Relaxed crystal structures

Rb2FeCl4 (I4/mmm), relaxed in r2SCAN+U+rVV10:
{"group": "I4/mmm", "cell": {"a": 4.993, "c": 15.833}, "sites": [["Rb", "4e", 0, 0, 0.3603], ["Fe", "2a", 0, 0, 0], ["Cl", "4c", 0, 0.5, 0], ["Cl", "4e", 0, 0, 0.1553]]}

RbFeCl4 (P21/m), relaxed in r2SCAN+U+rVV10:
{"group": "P2_1/m", "cell": {"a": 6.152, "b": 6.962, "c": 8.551, "beta": 109.36}, "sites": [["Rb", "2e", 0.0762, 0.25, 0.2492], ["Fe", "2e", 0.4597, 0.25, 0.7661], ["Cl", "2e", 0.4181, 0.25, 0.0116], ["Cl", "2e", 0.8376, 0.25, 0.8116], ["Cl", "4f", 0.3025, 0.502, 0.6146]]}

RbFeCl4 (Cc), relaxed in r2SCAN+U+rVV10:
{"group": "Cc", "cell": {"a": 5.873, "b": 11.67, "c": 10.816, "beta": 89.51}, "sites": [["Rb", "4a", 0, 0.3395, 0.25], ["Fe", "4a", 0.1119, 0.0184, 0.0382], ["Cl", "4a", 0.4802, 0.0005, -0.0029], ["Cl", "4a", 0.0969, 0.0706, 0.2358], ["Cl", "4a", -0.0182, 0.1649, 0.93], ["Cl", "4a", -0.0261, 0.8417, 0.0427]]}
